Relaxed structures from a DFT study of the hcp Ru(0001) / 12.3 C atoms per nm² / hcp Ru(0001) junction

They can include metastable forms and reference structures, such as a clean host or a free molecule. Learned potentials proposed many of the starting structures, and made any amorphous part.

The stack (C7Ru90), relaxed in r2SCAN under constraints:
97
Lattice="8.1127 0 0 -4.0563 7.0258 0 0 0 33" pbc="T T F"
Ru 0 1.561 6.5
Ru 2.704 1.561 6.5
Ru 5.408 1.561 6.5
Ru -1.352 3.903 6.5
Ru 1.352 3.903 6.5
Ru 4.056 3.903 6.5
Ru -2.704 6.245 6.5
Ru 0 6.245 6.5
Ru 2.704 6.245 6.5
Ru 0 0 8.631
Ru 2.704 0 8.631
Ru 5.408 0 8.631
Ru -1.352 2.342 8.631
Ru 1.352 2.342 8.631
Ru 4.056 2.342 8.631
Ru -2.704 4.684 8.631
Ru 0 4.684 8.631
Ru 2.704 4.684 8.631
Ru -0.001 1.562 10.731
Ru 2.704 1.561 10.745
Ru 5.409 1.562 10.731
Ru -1.352 3.902 10.732
Ru 1.351 3.902 10.749
Ru 4.057 3.902 10.749
Ru -2.704 6.245 10.745
Ru 0 6.245 10.745
Ru 2.704 6.246 10.75
Ru 0.001 0.002 12.872
Ru 5.406 0.002 12.872
Ru -1.352 2.342 12.921
Ru 1.35 2.339 12.871
Ru 4.058 2.339 12.871
Ru -2.701 4.683 12.871
Ru -0.003 4.683 12.871
Ru 2.704 4.683 12.911
Ru -1.352 7.025 12.906
Ru -0.026 1.575 15.047
Ru 5.434 1.575 15.047
Ru -1.353 3.873 15.049
Ru 1.366 3.91 15.042
Ru 4.042 3.91 15.042
Ru 2.704 6.228 15.042
Ru 2.704 1.576 15.065
Ru -2.718 6.236 15.065
Ru 0.013 6.236 15.065
C 2.704 0 16.397
C 5.461 0.018 16.389
C 8.059 0.018 16.389
C 1.309 2.378 16.389
C 4.098 2.378 16.389
C 0.011 4.628 16.389
C 5.397 4.628 16.389
Ru 0.008 1.556 17.83
Ru 2.704 1.584 17.809
Ru 5.399 1.556 17.83
Ru -1.353 3.914 17.832
Ru 1.329 3.892 17.834
Ru 4.079 3.892 17.834
Ru -2.724 6.235 17.81
Ru 0.019 6.235 17.81
Ru 2.704 6.27 17.835
Ru 1.35 0.78 19.994
Ru 4.057 0.78 19.994
Ru 6.76 0.772 19.995
Ru 0.005 3.124 19.994
Ru 2.704 3.126 20.017
Ru 5.402 3.124 19.994
Ru -1.353 5.461 19.995
Ru 1.355 5.46 20.016
Ru 4.052 5.46 20.016
Ru -0.002 1.561 22.127
Ru 2.703 1.562 22.127
Ru 5.409 1.561 22.127
Ru -1.353 3.9 22.127
Ru 1.348 3.9 22.137
Ru 4.059 3.9 22.137
Ru -2.707 6.243 22.127
Ru 0.001 6.243 22.127
Ru 2.703 6.247 22.137
Ru 1.351 0.779 24.248
Ru 4.055 0.779 24.248
Ru 6.76 0.779 24.248
Ru -0.001 3.121 24.248
Ru 2.703 3.121 24.248
Ru 5.407 3.121 24.248
Ru -1.353 5.463 24.248
Ru 1.351 5.463 24.248
Ru 4.055 5.463 24.248
Ru -0.001 1.56 26.379
Ru 2.703 1.56 26.379
Ru 5.407 1.56 26.379
Ru -1.353 3.902 26.379
Ru 1.351 3.902 26.379
Ru 4.055 3.902 26.379
Ru -2.705 6.244 26.379
Ru -0.001 6.244 26.379
Ru 2.703 6.244 26.379

The stack (C7Ru90), relaxed in r2SCAN under constraints:
97
Lattice="8.1127 0 0 -4.0563 7.0258 0 0 0 33" pbc="T T F"
Ru 0 1.561 6.5
Ru 2.704 1.561 6.5
Ru 5.408 1.561 6.5
Ru -1.352 3.903 6.5
Ru 1.352 3.903 6.5
Ru 4.056 3.903 6.5
Ru -2.704 6.245 6.5
Ru 0 6.245 6.5
Ru 2.704 6.245 6.5
Ru 0 0 8.631
Ru 2.704 0 8.631
Ru 5.408 0 8.631
Ru -1.352 2.342 8.631
Ru 1.352 2.342 8.631
Ru 4.056 2.342 8.631
Ru -2.704 4.684 8.631
Ru 0 4.684 8.631
Ru 2.704 4.684 8.631
Ru 2.701 1.56 10.742
Ru -1.352 3.903 10.74
Ru 1.349 3.905 10.743
Ru 0 6.242 10.743
Ru -0.003 1.56 10.753
Ru 5.413 1.562 10.754
Ru 4.059 3.907 10.754
Ru -2.707 6.244 10.753
Ru 2.705 6.246 10.762
Ru 0.003 0.003 12.909
Ru 2.706 0.006 12.859
Ru 5.396 0 12.89
Ru 1.357 2.343 12.859
Ru 4.052 2.34 12.858
Ru -1.351 2.354 12.889
Ru -2.694 4.68 12.889
Ru 0 4.685 12.858
Ru 2.697 4.675 12.89
Ru -1.363 3.895 15.016
Ru 1.332 3.903 15.049
Ru -0.009 6.226 15.05
Ru 0.001 1.558 15.052
Ru 2.689 1.552 15.069
Ru 5.419 1.568 15.071
Ru 4.069 3.905 15.071
Ru -2.706 6.247 15.053
Ru 2.697 6.24 15.069
C 4.045 0.731 16.482
C 1.331 0.768 16.491
C 6.799 0.817 16.494
C 2.655 3.139 16.482
C 5.534 3.195 16.497
C 1.259 5.411 16.486
C 4.108 5.48 16.494
Ru 0.008 1.589 17.841
Ru 2.699 1.559 17.82
Ru 5.418 1.575 17.815
Ru 1.31 3.889 17.836
Ru 4.072 3.905 17.815
Ru -2.676 6.238 17.842
Ru -0.034 6.218 17.836
Ru 2.694 6.24 17.81
Ru -1.309 3.928 17.867
Ru 1.347 0.778 20.009
Ru 4.059 0.78 19.995
Ru 6.759 0.776 19.987
Ru -0.001 3.118 19.985
Ru 2.705 3.125 19.996
Ru 5.413 3.125 20.003
Ru -1.356 5.465 19.985
Ru 1.35 5.463 20.007
Ru 4.051 5.466 19.987
Ru -0.002 1.56 22.15
Ru 2.703 1.56 22.12
Ru 5.409 1.561 22.136
Ru -1.353 3.903 22.147
Ru 1.35 3.903 22.131
Ru 4.057 3.903 22.135
Ru -0.001 6.244 22.131
Ru -2.707 6.244 22.15
Ru 2.703 6.244 22.152
Ru 1.351 0.78 24.251
Ru 4.056 0.78 24.251
Ru 6.76 0.78 24.251
Ru -0.001 3.122 24.251
Ru 2.704 3.122 24.251
Ru 5.408 3.122 24.251
Ru -1.353 5.464 24.251
Ru 1.351 5.464 24.251
Ru 4.056 5.464 24.251
Ru -0.001 1.561 26.382
Ru 2.704 1.561 26.382
Ru 5.408 1.561 26.382
Ru -1.353 3.903 26.382
Ru 1.351 3.903 26.382
Ru 4.056 3.903 26.382
Ru -2.705 6.245 26.382
Ru -0.001 6.245 26.382
Ru 2.704 6.245 26.382

The stack (C7Ru90), relaxed in r2SCAN under constraints:
97
Lattice="8.1127 0 0 -4.0563 7.0258 0 0 0 33" pbc="T T F"
Ru 0 1.561 6.5
Ru 2.704 1.561 6.5
Ru 5.408 1.561 6.5
Ru -1.352 3.903 6.5
Ru 1.352 3.903 6.5
Ru 4.056 3.903 6.5
Ru -2.704 6.245 6.5
Ru 0 6.245 6.5
Ru 2.704 6.245 6.5
Ru 0 0 8.631
Ru 2.704 0 8.631
Ru 5.408 0 8.631
Ru -1.352 2.342 8.631
Ru 1.352 2.342 8.631
Ru 4.056 2.342 8.631
Ru -2.704 4.684 8.631
Ru 0 4.684 8.631
Ru 2.704 4.684 8.631
Ru 0 1.561 10.73
Ru 2.704 1.563 10.746
Ru 5.409 1.563 10.746
Ru -1.352 3.901 10.731
Ru 1.352 3.901 10.731
Ru 4.056 3.903 10.734
Ru -2.705 6.244 10.751
Ru 0 6.245 10.762
Ru 2.705 6.244 10.751
Ru 2.703 0.003 12.885
Ru 5.41 0.003 12.885
Ru -1.348 2.339 12.895
Ru 1.349 2.339 12.895
Ru 4.057 2.348 12.879
Ru -2.701 4.682 12.896
Ru 0 4.679 12.872
Ru 2.702 4.682 12.896
Ru -4.056 7.024 12.874
Ru -1.372 3.925 15.04
Ru 1.373 3.925 15.04
Ru 4.057 3.955 15.014
Ru -2.711 6.202 15.046
Ru 2.712 6.202 15.046
Ru 0 1.549 15.072
Ru 2.711 1.576 15.066
Ru 5.402 1.576 15.066
Ru 0 6.239 15.062
C -1.364 2.396 16.386
C 1.364 2.396 16.386
C 4.057 2.489 16.384
C 0 4.66 16.39
C 4.057 6.919 16.396
C -1.39 6.992 16.4
C 1.39 6.992 16.4
Ru 0 1.552 17.812
Ru 2.707 1.574 17.809
Ru 5.406 1.574 17.809
Ru -1.349 3.903 17.829
Ru 1.349 3.903 17.828
Ru -2.716 6.229 17.833
Ru 0 6.23 17.813
Ru 2.716 6.229 17.833
Ru 4.056 3.891 17.865
Ru 1.357 0.768 19.991
Ru 4.056 0.774 20.023
Ru 6.756 0.768 19.991
Ru 0 3.124 19.973
Ru 2.713 3.127 19.992
Ru 5.399 3.127 19.992
Ru -1.349 5.466 20.023
Ru 1.349 5.466 20.023
Ru 4.056 5.462 20.023
Ru -0.001 1.561 22.119
Ru 2.702 1.564 22.127
Ru 5.41 1.564 22.127
Ru -1.353 3.898 22.128
Ru 1.351 3.898 22.128
Ru 4.056 3.902 22.141
Ru -2.708 6.242 22.138
Ru -0.001 6.241 22.139
Ru 2.707 6.242 22.138
Ru 1.351 0.779 24.25
Ru 4.056 0.779 24.25
Ru 6.76 0.779 24.25
Ru -0.001 3.121 24.25
Ru 2.703 3.121 24.25
Ru 5.408 3.121 24.25
Ru -1.353 5.463 24.25
Ru 1.351 5.463 24.25
Ru 4.056 5.463 24.25
Ru -0.001 1.56 26.381
Ru 2.703 1.56 26.381
Ru 5.408 1.56 26.381
Ru -1.353 3.902 26.381
Ru 1.351 3.902 26.381
Ru 4.056 3.902 26.381
Ru -2.705 6.243 26.381
Ru -0.001 6.243 26.381
Ru 2.703 6.243 26.381

The stack (C7Ru89), relaxed in r2SCAN under constraints:
96
Lattice="8.1127 0 0 -4.0563 7.0258 0 0 0 33" pbc="T T F"
Ru 0 1.561 6.5
Ru 2.704 1.561 6.5
Ru 5.408 1.561 6.5
Ru -1.352 3.903 6.5
Ru 1.352 3.903 6.5
Ru 4.056 3.903 6.5
Ru -2.704 6.245 6.5
Ru 0 6.245 6.5
Ru 2.704 6.245 6.5
Ru 0 0 8.631
Ru 2.704 0 8.631
Ru 5.408 0 8.631
Ru -1.352 2.342 8.631
Ru 1.352 2.342 8.631
Ru 4.056 2.342 8.631
Ru -2.704 4.684 8.631
Ru 0 4.684 8.631
Ru 2.704 4.684 8.631
Ru 0 1.56 10.75
Ru 5.408 1.56 10.75
Ru -1.352 3.903 10.742
Ru 1.352 3.905 10.746
Ru 4.056 3.905 10.746
Ru -2.704 6.244 10.733
Ru 0 6.244 10.733
Ru 2.704 6.246 10.741
Ru 2.704 1.561 10.766
Ru -1.352 2.342 12.87
Ru 1.347 2.349 12.891
Ru 4.062 2.349 12.891
Ru -2.698 4.681 12.889
Ru -0.007 4.681 12.889
Ru 2.704 4.69 12.883
Ru -4.054 7.024 12.899
Ru -1.352 7.017 12.874
Ru 1.349 7.024 12.899
Ru -0.013 1.522 15.024
Ru 5.422 1.522 15.024
Ru 2.704 1.557 15.044
Ru 1.353 3.929 15.046
Ru 4.055 3.929 15.046
Ru -2.726 6.258 15.023
Ru 0.021 6.259 15.023
Ru 2.704 6.294 15.012
Ru -1.352 3.894 15.17
C 1.308 2.322 16.411
C 4.1 2.322 16.411
C 6.76 2.27 16.39
C -2.687 4.722 16.408
C -0.017 4.722 16.408
C 2.704 4.823 16.408
C -1.352 6.998 16.402
Ru -0.014 1.541 17.764
Ru 5.422 1.541 17.764
Ru 2.704 1.558 17.761
Ru 1.331 3.924 17.751
Ru 4.077 3.923 17.751
Ru -2.714 6.249 17.764
Ru 0.009 6.249 17.764
Ru 2.704 6.305 17.799
Ru -0.001 0.005 19.898
Ru 5.409 0.005 19.898
Ru -1.352 2.394 19.907
Ru 1.34 2.358 19.89
Ru 4.068 2.358 19.89
Ru -2.67 4.673 19.908
Ru -0.035 4.673 19.908
Ru 2.704 4.705 19.909
Ru -1.352 7.017 19.906
Ru -0.003 1.571 22.026
Ru 2.704 1.571 22.014
Ru 5.411 1.571 22.026
Ru -1.352 3.913 22.037
Ru 1.352 3.913 22.034
Ru 4.055 3.913 22.034
Ru -2.704 6.253 22.045
Ru -0.001 6.253 22.045
Ru 2.704 6.256 22.038
Ru 0 0.011 24.152
Ru 2.704 0.011 24.152
Ru 5.408 0.011 24.152
Ru -1.353 2.353 24.152
Ru 1.352 2.353 24.152
Ru 4.056 2.353 24.152
Ru -2.705 4.695 24.152
Ru 0 4.695 24.152
Ru 2.704 4.695 24.152
Ru 0 1.573 26.283
Ru 2.704 1.573 26.283
Ru 5.408 1.573 26.283
Ru -1.353 3.915 26.283
Ru 1.352 3.915 26.283
Ru 4.056 3.915 26.283
Ru -2.705 6.257 26.283
Ru 0 6.257 26.283
Ru 2.704 6.257 26.283

One of the parted halves (C5Ru45), relaxed in r2SCAN with the first 18 atoms held:
50
Lattice="8.1127 0 0 -4.0563 7.0258 0 0 0 33" pbc="T T F"
Ru 0 1.561 6.5
Ru 2.704 1.561 6.5
Ru 5.408 1.561 6.5
Ru -1.352 3.903 6.5
Ru 1.352 3.903 6.5
Ru 4.056 3.903 6.5
Ru -2.704 6.245 6.5
Ru 0 6.245 6.5
Ru 2.704 6.245 6.5
Ru 0 0 8.631
Ru 2.704 0 8.631
Ru 5.408 0 8.631
Ru -1.352 2.342 8.631
Ru 1.352 2.342 8.631
Ru 4.056 2.342 8.631
Ru -2.704 4.684 8.631
Ru 0 4.684 8.631
Ru 2.704 4.684 8.631
Ru 0.006 1.557 10.732
Ru 2.697 1.557 10.741
Ru 5.407 1.554 10.748
Ru 1.347 3.909 10.747
Ru 4.066 3.913 10.744
Ru -2.707 6.244 10.732
Ru -1.349 3.914 10.754
Ru -0.001 6.245 10.767
Ru 2.702 6.249 10.752
Ru 4.047 2.356 12.84
Ru 2.691 0.01 12.896
Ru -1.352 2.35 12.871
Ru 1.356 2.376 12.891
Ru -2.683 4.684 12.923
Ru 0.004 4.694 12.918
Ru 2.717 4.68 12.854
Ru 1.349 7.005 12.94
Ru 4.05 7.011 12.919
Ru 0.007 1.554 14.94
Ru 5.368 1.557 14.926
Ru 2.7 1.633 14.968
Ru 4.127 3.88 15.002
Ru -2.749 6.233 15.002
Ru 1.387 3.905 15.086
Ru -0.033 6.275 15.103
Ru -1.403 3.814 15.173
Ru 2.735 6.356 15.187
C 2.562 0.125 16.077
C 0.001 4.689 16.14
C 2.867 4.66 16.111
C 6.683 2.206 16.418
C 6.721 0.872 16.479

One of the parted halves (C2Ru45), relaxed in r2SCAN with the first 18 atoms held:
47
Lattice="8.1127 0 0 -4.0563 7.0258 0 0 0 33" pbc="T T F"
Ru 0 0 24.196
Ru 2.704 0 24.196
Ru 5.408 0 24.196
Ru -1.353 2.342 24.196
Ru 1.352 2.342 24.196
Ru 4.056 2.342 24.196
Ru -2.705 4.684 24.196
Ru 0 4.684 24.196
Ru 2.704 4.684 24.196
Ru 0 1.561 26.327
Ru 2.704 1.561 26.327
Ru 5.408 1.561 26.327
Ru -1.353 3.903 26.327
Ru 1.352 3.903 26.327
Ru 4.056 3.903 26.327
Ru -2.705 6.245 26.327
Ru 0 6.245 26.327
Ru 2.704 6.245 26.327
C 1.352 2.345 16.82
C -2.704 4.686 16.795
Ru -0.082 1.512 17.793
Ru 2.785 1.512 17.794
Ru -1.317 3.882 17.825
Ru 4.021 3.883 17.824
Ru 1.351 4.001 17.791
Ru -2.705 6.288 17.825
Ru 5.408 1.506 17.869
Ru 0.05 6.273 17.87
Ru 2.654 6.273 17.87
Ru 2.707 0.002 19.914
Ru 5.408 0.001 19.92
Ru 8.109 0.002 19.913
Ru 4.054 2.336 19.913
Ru 6.762 2.336 19.913
Ru 0.005 4.685 19.914
Ru 2.699 4.685 19.913
Ru 5.408 4.682 19.909
Ru 1.352 2.341 19.974
Ru -0.008 1.556 22.062
Ru 2.712 1.556 22.062
Ru 5.408 1.567 22.083
Ru -1.351 3.901 22.082
Ru 1.352 3.911 22.062
Ru 4.055 3.902 22.082
Ru -2.705 6.244 22.081
Ru -0.007 6.241 22.083
Ru 2.71 6.24 22.083

One of the parted halves (C4Ru45), relaxed in r2SCAN with the first 18 atoms held:
49
Lattice="8.1127 0 0 -4.0563 7.0258 0 0 0 33" pbc="T T F"
Ru 0 0 24.196
Ru 2.704 0 24.196
Ru 5.408 0 24.196
Ru -1.353 2.342 24.196
Ru 1.352 2.342 24.196
Ru 4.056 2.342 24.196
Ru -2.705 4.684 24.196
Ru 0 4.684 24.196
Ru 2.704 4.684 24.196
Ru 0 1.561 26.327
Ru 2.704 1.561 26.327
Ru 5.408 1.561 26.327
Ru -1.353 3.903 26.327
Ru 1.352 3.903 26.327
Ru 4.056 3.903 26.327
Ru -2.705 6.245 26.327
Ru 0 6.245 26.327
Ru 2.704 6.245 26.327
C 5.55 0.11 16.745
C 1.372 2.169 16.742
C -0.001 4.688 16.703
C 5.241 4.759 16.743
Ru -1.401 3.892 17.733
Ru 1.383 3.871 17.735
Ru 0.011 6.294 17.737
Ru -0.041 1.515 17.828
Ru 2.758 1.529 17.825
Ru 5.408 1.627 17.829
Ru 4 3.871 17.824
Ru 2.763 6.234 17.829
Ru -2.727 6.305 17.832
Ru 0 0 19.945
Ru 5.417 0.003 19.938
Ru 1.35 2.332 19.938
Ru -1.352 2.356 19.91
Ru 0 4.683 19.897
Ru 2.692 4.677 19.91
Ru 5.401 4.69 19.937
Ru -1.343 7.019 19.912
Ru 4.056 2.342 19.964
Ru -0.007 1.561 22.1
Ru 2.704 1.555 22.083
Ru 5.414 1.565 22.082
Ru -1.346 3.904 22.071
Ru 1.348 3.908 22.072
Ru 4.049 3.907 22.082
Ru -0.004 6.241 22.072
Ru 2.707 6.24 22.1
Ru -2.702 6.251 22.101

One of the parted halves (C4Ru45), relaxed in r2SCAN with the first 18 atoms held:
49
Lattice="8.1127 0 0 -4.0563 7.0258 0 0 0 33" pbc="T T F"
Ru 0 1.561 6.5
Ru 2.704 1.561 6.5
Ru 5.408 1.561 6.5
Ru -1.352 3.903 6.5
Ru 1.352 3.903 6.5
Ru 4.056 3.903 6.5
Ru -2.704 6.245 6.5
Ru 0 6.245 6.5
Ru 2.704 6.245 6.5
Ru 0 0 8.631
Ru 2.704 0 8.631
Ru 5.408 0 8.631
Ru -1.352 2.342 8.631
Ru 1.352 2.342 8.631
Ru 4.056 2.342 8.631
Ru -2.704 4.684 8.631
Ru 0 4.684 8.631
Ru 2.704 4.684 8.631
Ru 0.007 1.561 10.727
Ru 2.698 1.565 10.745
Ru 5.408 1.554 10.745
Ru 4.063 3.907 10.745
Ru -2.708 6.24 10.727
Ru 2.702 6.25 10.727
Ru -1.349 3.908 10.755
Ru 1.346 3.904 10.756
Ru 0.003 6.241 10.756
Ru 0 0 12.883
Ru 2.695 0.002 12.89
Ru 4.057 2.342 12.863
Ru 6.763 2.332 12.889
Ru 1.352 2.356 12.917
Ru -2.693 4.677 12.918
Ru 0 4.683 12.93
Ru 2.711 4.69 12.89
Ru 1.343 7.02 12.916
Ru 0.041 1.515 14.999
Ru 5.354 1.53 15.002
Ru 2.705 1.628 15
Ru 4.113 3.871 15.003
Ru -2.763 6.234 14.999
Ru 2.726 6.305 14.998
Ru -1.384 3.871 15.093
Ru 1.401 3.892 15.095
Ru -0.011 6.294 15.091
C 2.564 0.11 16.083
C 6.74 2.169 16.084
C 0.001 4.688 16.125
C 2.872 4.759 16.084

One of the parted halves (C3Ru45), relaxed in r2SCAN with the first 18 atoms held:
48
Lattice="8.1127 0 0 -4.0563 7.0258 0 0 0 33" pbc="T T F"
Ru 0 0 24.196
Ru 2.704 0 24.196
Ru 5.408 0 24.196
Ru -1.353 2.342 24.196
Ru 1.352 2.342 24.196
Ru 4.056 2.342 24.196
Ru -2.705 4.684 24.196
Ru 0 4.684 24.196
Ru 2.704 4.684 24.196
Ru 0 1.561 26.327
Ru 2.704 1.561 26.327
Ru 5.408 1.561 26.327
Ru -1.353 3.903 26.327
Ru 1.352 3.903 26.327
Ru 4.056 3.903 26.327
Ru -2.705 6.245 26.327
Ru 0 6.245 26.327
Ru 2.704 6.245 26.327
C 5.408 0.005 16.77
C 1.35 2.347 16.77
C -2.705 4.689 16.77
Ru -0.029 1.545 17.818
Ru 2.73 1.545 17.819
Ru 5.407 1.597 17.82
Ru -1.327 3.887 17.819
Ru 1.35 3.939 17.819
Ru 4.028 3.887 17.819
Ru -0.028 6.229 17.818
Ru 2.73 6.228 17.819
Ru -2.706 6.281 17.819
Ru 8.112 -0.001 19.919
Ru 1.351 2.341 19.931
Ru 4.056 2.341 19.919
Ru 6.76 2.341 19.919
Ru -0.001 4.683 19.919
Ru 2.703 4.683 19.919
Ru 5.408 4.683 19.931
Ru -1.353 7.025 19.919
Ru 1.351 7.025 19.931
Ru -0.008 1.557 22.082
Ru 2.711 1.557 22.082
Ru 5.408 1.568 22.081
Ru -1.346 3.899 22.082
Ru 1.351 3.91 22.081
Ru 4.049 3.899 22.082
Ru -0.008 6.241 22.082
Ru 2.71 6.241 22.082
Ru -2.705 6.252 22.081

One of the parted halves (C3Ru45), relaxed in r2SCAN with the first 18 atoms held:
48
Lattice="8.1127 0 0 -4.0563 7.0258 0 0 0 33" pbc="T T F"
Ru 0 1.561 6.5
Ru 2.704 1.561 6.5
Ru 5.408 1.561 6.5
Ru -1.352 3.903 6.5
Ru 1.352 3.903 6.5
Ru 4.056 3.903 6.5
Ru -2.704 6.245 6.5
Ru 0 6.245 6.5
Ru 2.704 6.245 6.5
Ru 0 0 8.631
Ru 2.704 0 8.631
Ru 5.408 0 8.631
Ru -1.352 2.342 8.631
Ru 1.352 2.342 8.631
Ru 4.056 2.342 8.631
Ru -2.704 4.684 8.631
Ru 0 4.684 8.631
Ru 2.704 4.684 8.631
Ru 0.007 1.557 10.746
Ru 2.704 1.569 10.746
Ru 5.402 1.557 10.746
Ru -1.352 3.91 10.746
Ru 1.345 3.899 10.746
Ru 4.063 3.9 10.745
Ru -2.711 6.241 10.746
Ru 0.007 6.241 10.745
Ru 2.704 6.252 10.746
Ru 0 -0.001 12.908
Ru 2.704 -0.001 12.897
Ru 5.409 -0.001 12.909
Ru -1.352 2.341 12.897
Ru 1.352 2.341 12.908
Ru 4.056 2.342 12.908
Ru -2.704 4.683 12.908
Ru 0 4.683 12.908
Ru 2.704 4.683 12.897
Ru 0.027 1.545 15.009
Ru 5.382 1.546 15.009
Ru 2.705 1.598 15.008
Ru -1.352 3.94 15.008
Ru 1.325 3.887 15.009
Ru 4.084 3.888 15.008
Ru -2.731 6.229 15.009
Ru 0.027 6.229 15.009
Ru 2.704 6.281 15.008
C 2.705 0.006 16.057
C -1.351 2.348 16.057
C 2.704 4.69 16.057

One of the parted halves (C4Ru45), relaxed in r2SCAN with the first 18 atoms held:
49
Lattice="8.1127 0 0 -4.0563 7.0258 0 0 0 33" pbc="T T F"
Ru 0 0 24.196
Ru 2.704 0 24.196
Ru 5.408 0 24.196
Ru -1.353 2.342 24.196
Ru 1.352 2.342 24.196
Ru 4.056 2.342 24.196
Ru -2.705 4.684 24.196
Ru 0 4.684 24.196
Ru 2.704 4.684 24.196
Ru 0 1.561 26.327
Ru 2.704 1.561 26.327
Ru 5.408 1.561 26.327
Ru -1.353 3.903 26.327
Ru 1.352 3.903 26.327
Ru 4.056 3.903 26.327
Ru -2.705 6.245 26.327
Ru 0 6.245 26.327
Ru 2.704 6.245 26.327
C 1.351 5.643 16.372
C 1.351 6.992 16.448
C 1.352 2.3 16.758
C -2.705 4.695 16.766
Ru 1.351 4.031 17.603
Ru 5.408 1.508 17.772
Ru -0.042 1.558 17.816
Ru 2.745 1.558 17.816
Ru -1.35 3.87 17.813
Ru 4.053 3.87 17.814
Ru -2.705 6.277 17.851
Ru -0.046 6.262 17.878
Ru 2.749 6.262 17.878
Ru 5.408 0.015 19.946
Ru 4.062 2.343 19.914
Ru 6.753 2.343 19.914
Ru -2.705 4.689 19.921
Ru 0.007 4.676 19.885
Ru 2.696 4.675 19.886
Ru 0.016 0.026 19.955
Ru 2.687 0.026 19.955
Ru 1.352 2.338 19.965
Ru -0.01 1.569 22.086
Ru 2.713 1.569 22.086
Ru 5.408 1.568 22.084
Ru -1.349 3.904 22.069
Ru 1.352 3.912 22.06
Ru 4.053 3.904 22.069
Ru -2.705 6.244 22.089
Ru -0.007 6.239 22.074
Ru 2.71 6.239 22.074

One of the parted halves (C4Ru45), relaxed in r2SCAN with the first 18 atoms held:
49
Lattice="8.1127 0 0 -4.0563 7.0258 0 0 0 33" pbc="T T F"
Ru 0 1.561 6.5
Ru 2.704 1.561 6.5
Ru 5.408 1.561 6.5
Ru -1.352 3.903 6.5
Ru 1.352 3.903 6.5
Ru 4.056 3.903 6.5
Ru -2.704 6.245 6.5
Ru 0 6.245 6.5
Ru 2.704 6.245 6.5
Ru 0 0 8.631
Ru 2.704 0 8.631
Ru 5.408 0 8.631
Ru -1.352 2.342 8.631
Ru 1.352 2.342 8.631
Ru 4.056 2.342 8.631
Ru -2.704 4.684 8.631
Ru 0 4.684 8.631
Ru 2.704 4.684 8.631
Ru -0.001 1.562 10.737
Ru 2.716 1.566 10.742
Ru 4.063 3.9 10.744
Ru -2.702 6.234 10.742
Ru 5.406 1.56 10.757
Ru -1.349 3.905 10.757
Ru 1.343 3.902 10.753
Ru 0.009 6.24 10.766
Ru 2.702 6.254 10.752
Ru 0.033 0.001 12.872
Ru 2.702 0.001 12.862
Ru -1.346 2.338 12.905
Ru 1.367 2.313 12.872
Ru 4.062 2.347 12.913
Ru -0.001 4.692 12.941
Ru 2.717 4.677 12.88
Ru 5.407 4.676 12.913
Ru 1.344 7.023 12.941
Ru 2.743 6.278 14.949
Ru 0.025 1.546 14.977
Ru 2.724 1.601 15.011
Ru 5.377 1.576 15.011
Ru -1.38 3.925 15.009
Ru 1.344 3.853 14.95
Ru -2.727 6.209 15.012
Ru 4.009 3.931 15.055
Ru 0.111 6.182 15.222
C 2.666 0.025 16.069
C -1.347 2.341 16.059
C 2.673 4.703 16.378
C 1.505 5.378 16.451

One of the parted halves (C3Ru45), relaxed in r2SCAN with the first 18 atoms held:
48
Lattice="8.1127 0 0 -4.0563 7.0258 0 0 0 33" pbc="T T F"
Ru 0 0 24.196
Ru 2.704 0 24.196
Ru 5.408 0 24.196
Ru -1.353 2.342 24.196
Ru 1.352 2.342 24.196
Ru 4.056 2.342 24.196
Ru -2.705 4.684 24.196
Ru 0 4.684 24.196
Ru 2.704 4.684 24.196
Ru 0 1.561 26.327
Ru 2.704 1.561 26.327
Ru 5.408 1.561 26.327
Ru -1.353 3.903 26.327
Ru 1.352 3.903 26.327
Ru 4.056 3.903 26.327
Ru -2.705 6.245 26.327
Ru 0 6.245 26.327
Ru 2.704 6.245 26.327
C 6.653 0.714 16.683
C 1.457 2.406 16.775
C -2.688 4.695 16.781
Ru -0.012 1.557 17.669
Ru 2.792 1.512 17.81
Ru 5.338 1.551 17.771
Ru -1.318 3.921 17.84
Ru 4.036 3.892 17.84
Ru 1.352 4.006 17.81
Ru 2.659 6.186 17.771
Ru -2.672 6.268 17.839
Ru 0.008 6.25 17.87
Ru 2.708 0.001 19.931
Ru 5.411 0.001 19.899
Ru 8.104 0.013 19.902
Ru -1.344 2.329 19.903
Ru 0.003 4.688 19.932
Ru 5.398 4.679 19.921
Ru 1.358 2.344 19.977
Ru 4.039 2.351 19.965
Ru 2.703 4.663 19.965
Ru -0.008 1.557 22.055
Ru 2.709 1.552 22.072
Ru 5.413 1.565 22.068
Ru -1.35 3.9 22.081
Ru 1.346 3.911 22.072
Ru 4.059 3.905 22.1
Ru -2.708 6.248 22.081
Ru -0.004 6.243 22.077
Ru 2.71 6.248 22.069

One of the parted halves (C2Ru45), relaxed in r2SCAN with the first 18 atoms held:
47
Lattice="8.1127 0 0 -4.0563 7.0258 0 0 0 33" pbc="T T F"
Ru 0 1.561 6.5
Ru 2.704 1.561 6.5
Ru 5.408 1.561 6.5
Ru -1.352 3.903 6.5
Ru 1.352 3.903 6.5
Ru 4.056 3.903 6.5
Ru -2.704 6.245 6.5
Ru 0 6.245 6.5
Ru 2.704 6.245 6.5
Ru 0 0 8.631
Ru 2.704 0 8.631
Ru 5.408 0 8.631
Ru -1.352 2.342 8.631
Ru 1.352 2.342 8.631
Ru 4.056 2.342 8.631
Ru -2.704 4.684 8.631
Ru 0 4.684 8.631
Ru 2.704 4.684 8.631
Ru 2.705 1.567 10.744
Ru 1.352 3.902 10.745
Ru 4.059 3.902 10.745
Ru -2.71 6.241 10.744
Ru 0.008 6.241 10.744
Ru 2.705 6.244 10.746
Ru 0.009 1.556 10.765
Ru 5.402 1.556 10.765
Ru -1.351 3.911 10.766
Ru 0.006 0.002 12.914
Ru 2.707 0.002 12.907
Ru 5.408 0.002 12.914
Ru -1.35 2.342 12.854
Ru 1.353 2.336 12.914
Ru 4.061 2.336 12.914
Ru -2.697 4.686 12.913
Ru -0.002 4.686 12.913
Ru 2.707 4.682 12.919
Ru 0.086 1.512 15.034
Ru 2.708 1.506 14.959
Ru 5.331 1.513 15.034
Ru 1.32 3.882 15.003
Ru 4.096 3.881 15.002
Ru -1.349 4.003 15.036
Ru -2.65 6.274 14.958
Ru -0.047 6.274 14.957
Ru 2.707 6.289 15.002
C -1.346 2.348 16.006
C 2.71 4.686 16.031
